Relaxed structures from a DFT study of CO adsorbed on Al/Ni-terminated NiAl(110) precovered with 8.5 CO per nm²

They can include metastable forms and reference structures, such as a clean host or a free molecule. Learned potentials proposed many of the starting structures, and made any amorphous part.

A slab (Al32C9Ni32O9), relaxed in rev-vdW-DF2 with the first 32 atoms held:
82
Lattice="9.9787 0 0 -3.3262 9.408 0 0 0 25" pbc="T T F"
Ni 0 0 6
Al 2.495 0 6
Ni 4.989 0 6
Al 7.484 0 6
Al -0.832 2.352 6
Ni 1.663 2.352 6
Al 4.158 2.352 6
Ni 6.652 2.352 6
Ni -1.663 4.704 6
Al 0.832 4.704 6
Ni 3.326 4.704 6
Al 5.821 4.704 6
Al -2.495 7.056 6
Ni 0 7.056 6
Al 2.495 7.056 6
Ni 4.989 7.056 6
Al 0.832 1.176 8.037
Ni 3.326 1.176 8.037
Al 5.821 1.176 8.037
Ni 8.316 1.176 8.037
Ni 0 3.528 8.037
Al 2.495 3.528 8.037
Ni 4.989 3.528 8.037
Al 7.484 3.528 8.037
Al -0.832 5.88 8.037
Ni 1.663 5.88 8.037
Al 4.158 5.88 8.037
Ni 6.653 5.88 8.037
Ni -1.663 8.232 8.037
Al 0.832 8.232 8.037
Ni 3.326 8.232 8.037
Al 5.821 8.232 8.037
Ni 6.661 2.343 10.045
Ni -0.018 7.067 10.045
Al 2.484 0.009 10.07
Al 7.477 0.003 10.085
Ni 1.644 2.335 10.078
Al -0.829 2.35 10.07
Al 4.146 2.362 10.067
Al 0.836 4.703 10.066
Ni 3.338 4.731 10.077
Al 5.811 4.71 10.071
Ni 8.302 4.715 10.051
Al 2.495 7.056 10.071
Ni 5.008 7.091 10.111
Al 7.481 7.056 10.084
Ni 1.671 9.405 10.05
Ni 6.625 9.377 10.116
Al 5.758 1.226 12.029
Al 2.485 3.537 12.038
Al 7.475 3.53 12.017
Al -0.784 5.851 12.028
Al 0.817 8.239 12.016
Al 0.801 1.152 12.078
Al 4.171 5.922 12.076
Ni 3.279 1.204 12.201
Ni 8.249 1.221 12.185
Ni 0.021 3.506 12.2
Ni 4.946 3.571 12.206
Ni 6.709 5.839 12.185
Ni 1.693 5.871 12.205
Ni -1.62 8.199 12.184
Al 5.81 8.237 12.223
Ni 3.248 8.287 12.186
C 7.956 1.47 13.918
C 7.029 5.568 13.909
C -1.295 8.011 13.919
C 2.887 8.502 13.911
C 3.183 1.262 13.97
C 0.108 3.43 13.968
C 4.839 3.675 13.972
C 1.796 5.82 13.974
C 5.777 8.194 14.253
O 7.757 1.634 15.046
O 7.24 5.393 15.034
O -1.079 7.88 15.048
O 2.651 8.644 15.035
O 3.115 1.302 15.121
O 0.17 3.376 15.12
O 4.766 3.751 15.122
O 1.869 5.788 15.125
O 5.753 8.164 15.397

A slab (Al32C9Ni32O9), relaxed in rev-vdW-DF2 with the first 32 atoms held:
82
Lattice="9.9787 0 0 -3.3262 9.408 0 0 0 25" pbc="T T F"
Ni 0 0 6
Al 2.495 0 6
Ni 4.989 0 6
Al 7.484 0 6
Al -0.832 2.352 6
Ni 1.663 2.352 6
Al 4.158 2.352 6
Ni 6.652 2.352 6
Ni -1.663 4.704 6
Al 0.832 4.704 6
Ni 3.326 4.704 6
Al 5.821 4.704 6
Al -2.495 7.056 6
Ni 0 7.056 6
Al 2.495 7.056 6
Ni 4.989 7.056 6
Al 0.832 1.176 8.037
Ni 3.326 1.176 8.037
Al 5.821 1.176 8.037
Ni 8.316 1.176 8.037
Ni 0 3.528 8.037
Al 2.495 3.528 8.037
Ni 4.989 3.528 8.037
Al 7.484 3.528 8.037
Al -0.832 5.88 8.037
Ni 1.663 5.88 8.037
Al 4.158 5.88 8.037
Ni 6.653 5.88 8.037
Ni -1.663 8.232 8.037
Al 0.832 8.232 8.037
Ni 3.326 8.232 8.037
Al 5.821 8.232 8.037
Ni 0 0 10.004
Ni 4.99 0 10.026
Ni -1.663 4.704 10.024
Al 7.485 0.01 10.089
Ni 1.646 2.327 10.088
Al 4.147 2.349 10.078
Al 9.139 2.348 10.09
Ni 6.644 2.359 10.082
Al 0.833 4.692 10.078
Ni 3.327 4.704 10.058
Al 5.82 4.716 10.078
Ni 0.008 7.049 10.082
Al -2.486 7.06 10.09
Al 2.506 7.059 10.078
Ni 5.007 7.081 10.088
Al -0.832 9.398 10.089
Al 0.791 1.118 12.079
Al 5.774 1.16 12.052
Al 2.498 3.532 12.051
Al 7.484 3.579 12.053
Al -0.832 5.829 12.053
Al 4.154 5.876 12.051
Al 0.879 8.248 12.052
Al 5.861 8.29 12.079
Ni 3.273 1.185 12.22
Ni 8.236 1.234 12.228
Ni 0.028 3.48 12.221
Ni 4.993 3.527 12.193
Ni 1.66 5.882 12.193
Ni 6.625 5.929 12.222
Ni -1.583 8.175 12.228
Ni 3.38 8.224 12.22
C 3.117 1.269 13.982
C 7.908 1.466 13.954
C 0.16 3.359 13.983
C 5.031 3.501 13.964
C 1.624 5.909 13.964
C 6.492 6.052 13.984
C -1.255 7.943 13.953
C 3.537 8.141 13.982
O 3.009 1.315 15.131
O 7.681 1.627 15.076
O 0.241 3.272 15.132
O 5.053 3.487 15.117
O 1.603 5.925 15.118
O 6.411 6.141 15.132
O -1.027 7.782 15.075
O 3.647 8.095 15.131
C 0.005 0.005 16.284
O 0.002 0 17.417

A slab (Al32C9Ni32O9), relaxed in rev-vdW-DF2 with the first 32 atoms held:
82
Lattice="9.9787 0 0 -3.3262 9.408 0 0 0 25" pbc="T T F"
Ni 0 0 6
Al 2.495 0 6
Ni 4.989 0 6
Al 7.484 0 6
Al -0.832 2.352 6
Ni 1.663 2.352 6
Al 4.158 2.352 6
Ni 6.652 2.352 6
Ni -1.663 4.704 6
Al 0.832 4.704 6
Ni 3.326 4.704 6
Al 5.821 4.704 6
Al -2.495 7.056 6
Ni 0 7.056 6
Al 2.495 7.056 6
Ni 4.989 7.056 6
Al 0.832 1.176 8.037
Ni 3.326 1.176 8.037
Al 5.821 1.176 8.037
Ni 8.316 1.176 8.037
Ni 0 3.528 8.037
Al 2.495 3.528 8.037
Ni 4.989 3.528 8.037
Al 7.484 3.528 8.037
Al -0.832 5.88 8.037
Ni 1.663 5.88 8.037
Al 4.158 5.88 8.037
Ni 6.653 5.88 8.037
Ni -1.663 8.232 8.037
Al 0.832 8.232 8.037
Ni 3.326 8.232 8.037
Al 5.821 8.232 8.037
Ni 1.673 2.341 10.048
Ni 4.975 7.065 10.046
Ni -3.314 9.4 10.048
Al 2.491 0.001 10.084
Al 7.477 0.005 10.071
Al 4.163 2.348 10.07
Ni 6.636 2.331 10.079
Al 9.138 2.358 10.066
Ni -1.647 4.727 10.078
Al 0.826 4.708 10.07
Ni 3.317 4.714 10.051
Al 5.829 4.7 10.066
Al -2.49 7.052 10.071
Ni 0.023 7.088 10.113
Al 2.496 7.055 10.084
Ni 1.638 9.375 10.116
Al 0.774 1.215 12.029
Al 2.494 3.526 12.016
Al 7.483 3.53 12.038
Al 4.215 5.845 12.029
Al 5.817 8.232 12.017
Al 5.795 1.146 12.078
Al -0.807 5.913 12.077
Ni 3.265 1.217 12.184
Ni 8.272 1.197 12.204
Ni 5.017 3.501 12.201
Ni -0.03 3.558 12.203
Ni 1.727 5.836 12.185
Ni 6.695 5.862 12.206
Al 0.829 8.231 12.223
Ni 3.383 8.191 12.186
Ni -1.73 8.277 12.186
C 2.965 1.47 13.915
C 2.04 5.573 13.912
C 3.722 7.994 13.917
C -2.086 8.488 13.912
C 8.155 1.263 13.971
C 5.1 3.428 13.97
C -0.119 3.641 13.971
C 6.816 5.799 13.973
C 0.813 8.212 14.253
O 2.764 1.636 15.043
O 2.248 5.402 15.038
O 3.946 7.861 15.044
O -2.321 8.628 15.037
O 8.07 1.307 15.121
O 5.158 3.376 15.121
O -0.179 3.701 15.122
O 6.904 5.758 15.123
O 0.803 8.2 15.397

A slab (Al32C9Ni32O9), relaxed in rev-vdW-DF2 with the first 32 atoms held:
82
Lattice="9.9787 0 0 -3.3262 9.408 0 0 0 25" pbc="T T F"
Ni 0 0 6
Al 2.495 0 6
Ni 4.989 0 6
Al 7.484 0 6
Al -0.832 2.352 6
Ni 1.663 2.352 6
Al 4.158 2.352 6
Ni 6.652 2.352 6
Ni -1.663 4.704 6
Al 0.832 4.704 6
Ni 3.326 4.704 6
Al 5.821 4.704 6
Al -2.495 7.056 6
Ni 0 7.056 6
Al 2.495 7.056 6
Ni 4.989 7.056 6
Al 0.832 1.176 8.037
Ni 3.326 1.176 8.037
Al 5.821 1.176 8.037
Ni 8.316 1.176 8.037
Ni 0 3.528 8.037
Al 2.495 3.528 8.037
Ni 4.989 3.528 8.037
Al 7.484 3.528 8.037
Al -0.832 5.88 8.037
Ni 1.663 5.88 8.037
Al 4.158 5.88 8.037
Ni 6.653 5.88 8.037
Ni -1.663 8.232 8.037
Al 0.832 8.232 8.037
Ni 3.326 8.232 8.037
Al 5.821 8.232 8.037
Ni 0 0 10.025
Ni -1.663 4.704 10.005
Ni 3.326 4.704 10.027
Ni 4.989 0 10.056
Al 7.483 0.011 10.079
Ni 1.671 2.346 10.082
Al -0.823 2.356 10.09
Al 4.168 2.355 10.078
Ni 6.668 2.375 10.087
Al 0.831 4.694 10.089
Al 5.822 4.714 10.089
Ni -0.015 7.034 10.087
Al 2.485 7.054 10.078
Ni 4.982 7.063 10.082
Al 7.476 7.053 10.09
Al -0.831 9.397 10.078
Al 0.829 1.127 12.053
Al 5.815 1.17 12.051
Al 2.539 3.545 12.053
Al 7.523 3.584 12.074
Al -0.869 5.825 12.075
Al 4.114 5.864 12.053
Al 0.837 8.238 12.051
Al 5.823 8.282 12.053
Ni 3.32 1.18 12.195
Ni 8.286 1.223 12.221
Ni 0.075 3.475 12.231
Ni 5.041 3.519 12.219
Ni 1.613 5.89 12.218
Ni 6.578 5.935 12.231
Ni -1.634 8.186 12.22
Ni 3.333 8.229 12.195
C 3.274 1.214 13.965
C 8.146 1.351 13.982
C 0.392 3.249 13.96
C 5.199 3.435 13.981
C 1.46 5.974 13.981
C 6.26 6.161 13.959
C -1.494 8.062 13.982
C 3.379 8.198 13.965
O 3.247 1.235 15.118
O 8.059 1.445 15.13
O 0.614 3.09 15.083
O 5.309 3.389 15.13
O 1.355 6.021 15.13
O 6.037 6.32 15.082
O -1.407 7.974 15.13
O 3.408 8.18 15.119
O -1.625 4.762 16.149
C -1.609 4.794 17.284

A slab (Al32C9Ni32O9), relaxed in rev-vdW-DF2 with the first 32 atoms held:
82
Lattice="9.9787 0 0 -3.3262 9.408 0 0 0 25" pbc="T T F"
Ni 0 0 6
Al 2.495 0 6
Ni 4.989 0 6
Al 7.484 0 6
Al -0.832 2.352 6
Ni 1.663 2.352 6
Al 4.158 2.352 6
Ni 6.652 2.352 6
Ni -1.663 4.704 6
Al 0.832 4.704 6
Ni 3.326 4.704 6
Al 5.821 4.704 6
Al -2.495 7.056 6
Ni 0 7.056 6
Al 2.495 7.056 6
Ni 4.989 7.056 6
Al 0.832 1.176 8.037
Ni 3.326 1.176 8.037
Al 5.821 1.176 8.037
Ni 8.316 1.176 8.037
Ni 0 3.528 8.037
Al 2.495 3.528 8.037
Ni 4.989 3.528 8.037
Al 7.484 3.528 8.037
Al -0.832 5.88 8.037
Ni 1.663 5.88 8.037
Al 4.158 5.88 8.037
Ni 6.653 5.88 8.037
Ni -1.663 8.232 8.037
Al 0.832 8.232 8.037
Ni 3.326 8.232 8.037
Al 5.821 8.232 8.037
Ni 0 0 10.026
Ni -1.663 4.704 10.005
Ni 3.326 4.704 10.026
Ni 4.989 0 10.056
Al 7.483 0.011 10.078
Ni 1.671 2.346 10.082
Al -0.823 2.356 10.09
Al 4.168 2.355 10.078
Ni 6.668 2.374 10.087
Al 0.831 4.695 10.09
Al 5.822 4.713 10.09
Ni -0.016 7.034 10.087
Al 2.484 7.053 10.078
Ni 4.981 7.062 10.082
Al 7.475 7.052 10.089
Al -0.831 9.397 10.078
Al 0.83 1.128 12.053
Al 5.816 1.169 12.051
Al 2.54 3.546 12.053
Al 7.523 3.583 12.074
Al -0.871 5.825 12.074
Al 4.113 5.862 12.053
Al 0.836 8.239 12.051
Al 5.823 8.28 12.053
Ni 3.32 1.18 12.195
Ni 8.288 1.222 12.22
Ni 0.076 3.475 12.231
Ni 5.042 3.517 12.22
Ni 1.611 5.891 12.22
Ni 6.577 5.934 12.231
Ni -1.635 8.186 12.22
Ni 3.332 8.228 12.195
C 3.275 1.213 13.965
C 8.152 1.345 13.982
C 0.394 3.25 13.96
C 5.203 3.43 13.982
C 1.45 5.978 13.982
C 6.259 6.158 13.96
C -1.5 8.064 13.982
C 3.379 8.195 13.965
O 3.247 1.233 15.119
O 8.069 1.434 15.13
O 0.617 3.092 15.082
O 5.315 3.381 15.13
O 1.339 6.027 15.13
O 6.036 6.316 15.083
O -1.416 7.975 15.13
O 3.406 8.176 15.119
O -1.657 4.712 16.154
C -1.637 4.74 17.288

A slab (Al32C9Ni32O9), relaxed in rev-vdW-DF2 with the first 32 atoms held:
82
Lattice="9.9787 0 0 -3.3262 9.408 0 0 0 25" pbc="T T F"
Ni 0 0 6
Al 2.495 0 6
Ni 4.989 0 6
Al 7.484 0 6
Al -0.832 2.352 6
Ni 1.663 2.352 6
Al 4.158 2.352 6
Ni 6.652 2.352 6
Ni -1.663 4.704 6
Al 0.832 4.704 6
Ni 3.326 4.704 6
Al 5.821 4.704 6
Al -2.495 7.056 6
Ni 0 7.056 6
Al 2.495 7.056 6
Ni 4.989 7.056 6
Al 0.832 1.176 8.037
Ni 3.326 1.176 8.037
Al 5.821 1.176 8.037
Ni 8.316 1.176 8.037
Ni 0 3.528 8.037
Al 2.495 3.528 8.037
Ni 4.989 3.528 8.037
Al 7.484 3.528 8.037
Al -0.832 5.88 8.037
Ni 1.663 5.88 8.037
Al 4.158 5.88 8.037
Ni 6.653 5.88 8.037
Ni -1.663 8.232 8.037
Al 0.832 8.232 8.037
Ni 3.326 8.232 8.037
Al 5.821 8.232 8.037
Ni 4.979 0.009 10.047
Ni 6.641 2.357 10.049
Ni -1.649 4.694 10.047
Ni 0.012 7.045 10.05
Ni 0.017 0.02 10.078
Al 2.49 0.003 10.07
Al -0.824 2.345 10.07
Al 4.162 2.349 10.084
Ni 1.688 2.384 10.116
Al 0.831 4.704 10.083
Ni 3.304 4.67 10.113
Al 5.817 4.706 10.071
Ni 4.975 7.032 10.078
Al 2.502 7.051 10.071
Al 7.478 7.059 10.066
Al 4.168 9.4 10.066
Al 5.88 1.131 12.029
Al 7.49 3.524 12.017
Al -0.884 5.914 12.029
Al 0.836 8.23 12.016
Al 5.825 8.227 12.038
Al 0.859 1.204 12.078
Al 4.138 5.843 12.077
Ni 3.391 1.131 12.185
Ni 8.359 1.152 12.203
Al 2.5 3.526 12.223
Ni 5.058 3.478 12.186
Ni -0.054 3.566 12.185
Ni 1.603 5.921 12.185
Ni 6.616 5.894 12.204
Ni 3.362 8.195 12.205
Ni -1.689 8.258 12.202
C 3.693 0.873 13.915
C 5.414 3.266 13.912
C -0.391 3.759 13.916
C 1.291 6.18 13.913
C 8.469 1.087 13.97
C 6.501 5.95 13.972
C 3.458 8.102 13.972
C -1.776 8.332 13.97
C 2.515 3.537 14.253
O 3.895 0.704 15.042
O 5.648 3.125 15.036
O -0.615 3.89 15.044
O 1.082 6.349 15.039
O 8.547 1.042 15.121
O 6.419 5.987 15.123
O 3.523 8.034 15.122
O -1.837 8.385 15.122
O 2.525 3.544 15.397
